Relaxed structures: Pnma TiB(210) on P63/mmc Co(10-10)

1 cell of TiB(210) on 4 of Co(10-10), with [001] along [1-21-3]; the film is strained by +4.4% and −3.6% in the plane and −0.1% along its normal. The learned potential PET-MAD placed the film on the substrate, for up to three pairs of terminations. DFT then relaxed up to 6 Å on each side of the interface, with the rest of the substrate held and the rest of the film rigid, and the same atoms of each slab alone.

The interface (24 B, 48 Co and 24 Ti atoms), relaxed in r2SCAN+rVV10:
96
Lattice="2.4663 4.0027 0 -7.3988 4.0027 0 0 0 38.4" pbc="T T F"
Co -3.699 3.002 7.118
Co -1.233 3.002 7.118
Co 1.233 3.002 7.118
Co -3.699 7.005 7.118
Co 0 1.001 7.83
Co -4.933 5.003 7.83
Co -2.466 5.003 7.83
Co 0 5.003 7.83
Co -4.933 3.002 9.254
Co -2.466 3.002 9.254
Co 0 3.002 9.254
Co -4.933 7.005 9.254
Co -1.233 1.001 9.966
Co -6.166 5.003 9.966
Co -3.699 5.003 9.966
Co -1.233 5.003 9.966
Co -3.699 3.002 11.39
Co -1.233 3.002 11.39
Co 1.233 3.002 11.39
Co -3.699 7.005 11.39
Co 0 1.001 12.102
Co -4.933 5.003 12.102
Co -2.466 5.003 12.102
Co 0 5.003 12.102
Co -4.942 3.003 13.521
Co -2.47 3.006 13.516
Co -0.005 2.993 13.511
Co -4.94 7.003 13.513
Co -1.249 1.007 14.223
Co -6.17 5.008 14.238
Co -3.707 5.026 14.223
Co -1.24 5.016 14.216
Co -3.714 2.988 15.631
Co -1.218 3.018 15.626
Co 1.252 2.969 15.643
Co -3.745 7.04 15.678
Co -0.065 0.991 16.338
Co -2.506 4.974 16.332
Co -4.902 5.046 16.378
Co -0.004 5.076 16.374
Co -4.935 2.929 17.663
Co 0.094 3.076 17.694
Co -2.352 3.062 17.785
Co -5.012 6.879 18.078
Co -6.244 4.83 18.305
Co -1.243 5.14 18.405
Co -1.16 1.24 18.641
Co -3.799 4.751 18.665
B 2.334 3.939 19.93
Ti -0.111 3.64 20.107
B -2.181 4.644 20.051
Ti -3.123 6.771 20.115
Ti -2.821 2.478 20.494
Ti -5.845 5.548 20.569
B -0.872 1.3 20.751
B -3.765 4.556 20.775
B 0.415 4.915 22.051
B -4.027 5.704 22.07
Ti -5.018 7.734 22.241
Ti -1.935 4.724 22.269
Ti -0.345 2.503 22.679
Ti -4.648 3.53 22.67
B -2.719 2.326 22.868
B -5.635 5.577 22.883
B 1.493 2.704 24.2
B -1.425 5.947 24.204
Ti 0.508 4.747 24.397
Ti -3.793 5.76 24.388
Ti -2.209 3.54 24.84
Ti -6.524 4.541 24.828
B -0.108 2.587 25.017
B -4.576 3.355 25.018
B -3.283 6.956 26.347
B -0.354 3.721 26.351
Ti -1.332 5.762 26.544
Ti -5.663 6.766 26.529
Ti -0.976 1.557 26.957
Ti -4.058 4.558 26.974
B -1.954 3.603 27.158
B -6.434 4.357 27.16
B 2.263 3.964 28.489
B -2.209 4.741 28.486
Ti -0.117 3.778 28.682
Ti -3.187 6.786 28.705
Ti -2.829 2.579 29.073
Ti -5.92 5.57 29.09
B -0.884 1.373 29.301
B -3.806 4.617 29.312
B 0.419 5.028 30.656
B -4.109 5.73 30.666
Ti -1.94 4.821 30.768
Ti -5.034 7.778 30.801
Ti -0.383 2.554 31.244
B -2.745 2.448 31.339
Ti -4.627 3.631 31.264
B -5.739 5.635 31.326

The strained slab of Pnma TiB(210) alone (24 B and 24 Ti atoms), relaxed in r2SCAN+rVV10:
48
Lattice="2.4663 4.0027 0 -7.3988 4.0027 0 0 0 25.6" pbc="T T F"
B 2.315 3.874 7.136
B -2.113 4.668 7.144
Ti -0.066 3.751 7.263
Ti -3.188 6.7 7.252
Ti -2.813 2.539 7.655
Ti -5.919 5.508 7.683
B -0.85 1.284 7.85
B -3.727 4.573 7.85
B 0.433 4.949 9.177
B -4.051 5.691 9.168
Ti -1.936 4.76 9.383
Ti -5.037 7.731 9.398
Ti -0.339 2.526 9.777
Ti -4.653 3.533 9.763
B -2.723 2.351 9.984
B -5.655 5.573 9.984
B 1.48 2.707 11.318
B -1.432 5.964 11.318
Ti 0.501 4.764 11.526
Ti -3.808 5.77 11.512
Ti -2.221 3.558 11.967
Ti -6.536 4.553 11.955
B -0.116 2.597 12.135
B -4.584 3.365 12.136
B -0.362 3.731 13.469
B -3.291 6.966 13.465
Ti -5.671 6.776 13.647
Ti -1.34 5.772 13.663
Ti -0.984 1.567 14.075
Ti -4.066 4.568 14.092
B -1.962 3.613 14.276
B -6.442 4.367 14.278
B 2.255 3.974 15.607
B -2.217 4.751 15.604
Ti -0.125 3.788 15.8
Ti -3.195 6.796 15.823
Ti -2.837 2.589 16.191
Ti -5.928 5.58 16.208
B -0.892 1.383 16.419
B -3.814 4.627 16.43
B 0.411 5.038 17.774
B -4.117 5.739 17.784
Ti -1.948 4.83 17.887
Ti -5.042 7.788 17.919
Ti -0.391 2.564 18.362
Ti -4.635 3.641 18.382
B -5.747 5.645 18.444
B -2.753 2.458 18.457
